Relaxed crystal structures

Li2AuTl (F-43m), relaxed in PBE:
{"group": "F-43m", "cell": {"a": 6.661}, "sites": [["Li", "4a", 0, 0, 0], ["Li", "4c", 0.25, 0.25, 0.25], ["Au", "4b", 0.5, 0.5, 0.5], ["Tl", "4d", 0.75, 0.75, 0.75]]}

BaAuTl3 (I4mm), relaxed in PBE:
{"group": "I4mm", "cell": {"a": 4.964, "c": 12.858}, "sites": [["Ba", "2a", 0, 0, 0], ["Tl", "4b", 0, 0.5, 0.2321], ["Tl", "2a", 0, 0, 0.3851], ["Au", "2a", 0, 0, 0.6044]]}

Li2PdTl (F-43m), relaxed in PBE:
{"group": "F-43m", "cell": {"a": 6.496}, "sites": [["Li", "4a", 0, 0, 0], ["Li", "4c", 0.25, 0.25, 0.25], ["Pd", "4b", 0.5, 0.5, 0.5], ["Tl", "4d", 0.75, 0.75, 0.75]]}

SrPdTl2 (Cmcm), relaxed in PBE:
{"group": "Cmcm", "cell": {"a": 4.477, "b": 11.24, "c": 8.519}, "sites": [["Sr", "4c", 0, 0.4355, 0.25], ["Pd", "4c", 0, 0.7212, 0.25], ["Tl", "8f", 0, 0.1467, 0.0513]]}

YZnTl (P63mc), relaxed in PBE:
{"group": "P6_3mc", "cell": {"a": 4.687, "c": 7.392}, "sites": [["Y", "2a", 0, 0, 0.25], ["Zn", "2b", "1/3", "2/3", 0.0538], ["Tl", "2b", "1/3", "2/3", 0.4709]]}

LaZnTl (P63mc), relaxed in PBE:
{"group": "P6_3mc", "cell": {"a": 4.843, "c": 7.843}, "sites": [["La", "2a", 0, 0, 0.25], ["Zn", "2b", "1/3", "2/3", 0.0492], ["Tl", "2b", "1/3", "2/3", 0.4711]]}

LaCdTl (P63mc), relaxed in PBE:
{"group": "P6_3mc", "cell": {"a": 5.034, "c": 7.928}, "sites": [["La", "2a", 0, 0, 0.25], ["Cd", "2b", "1/3", "2/3", 0.0392], ["Tl", "2b", "1/3", "2/3", 0.4565]]}

LaMgTl (P63mc), relaxed in PBE:
{"group": "P6_3mc", "cell": {"a": 5.045, "c": 7.912}, "sites": [["La", "2a", 0, 0, 0.25], ["Mg", "2b", "1/3", "2/3", 0.0247], ["Tl", "2b", "1/3", "2/3", 0.4614]]}

LaHgTl (P63mc), relaxed in PBE:
{"group": "P6_3mc", "cell": {"a": 5.032, "c": 7.955}, "sites": [["La", "2a", 0, 0, 0.25], ["Hg", "2b", "1/3", "2/3", 0.0529], ["Tl", "2b", "1/3", "2/3", 0.4626]]}

LiThTl (P63/mmc), relaxed in PBE:
{"group": "P6_3/mmc", "cell": {"a": 5.036, "c": 6.846}, "sites": [["Li", "2c", "1/3", "2/3", 0.25], ["Th", "2a", 0, 0, 0], ["Tl", "2d", "1/3", "2/3", 0.75]]}

ThAgTl (P63mc), relaxed in PBE:
{"group": "P6_3mc", "cell": {"a": 4.898, "c": 7.541}, "sites": [["Th", "2a", 0, 0, 0.25], ["Ag", "2b", "1/3", "2/3", 0.0561], ["Tl", "2b", "1/3", "2/3", 0.4716]]}

LiSr2TlGe2 (Pmc21), relaxed in PBE:
{"group": "Pmc2_1", "cell": {"a": 4.644, "b": 8.693, "c": 7.87}, "sites": [["Sr", "2a", 0, 0.4424, 0.019], ["Tl", "2a", 0, 0.8219, 0.1562], ["Ge", "2a", 0, 0.1502, 0.2793], ["Sr", "2b", 0.5, 0.0641, 0.9907], ["Li", "2b", 0.5, 0.6955, 0.8635], ["Ge", "2b", 0.5, 0.3671, 0.7351]]}

AcCdTl (P63mc), relaxed in PBE:
{"group": "P6_3mc", "cell": {"a": 5.14, "c": 8.247}, "sites": [["Ac", "2a", 0, 0, 0.25], ["Cd", "2b", "1/3", "2/3", 0.037], ["Tl", "2b", "1/3", "2/3", 0.4585]]}

AcCdTl (P-62m), relaxed in PBE:
{"group": "P-62m", "cell": {"a": 8.107, "c": 4.953}, "sites": [["Ac", "3f", 0.5774, 0, 0], ["Cd", "3g", 0.2449, 0, 0.5], ["Tl", "2d", "1/3", "2/3", 0.5], ["Tl", "1a", 0, 0, 0]]}

AcMgTl (P63mc), relaxed in PBE:
{"group": "P6_3mc", "cell": {"a": 5.144, "c": 8.296}, "sites": [["Ac", "2a", 0, 0, 0.25], ["Mg", "2b", "1/3", "2/3", 0.0223], ["Tl", "2b", "1/3", "2/3", 0.4632]]}
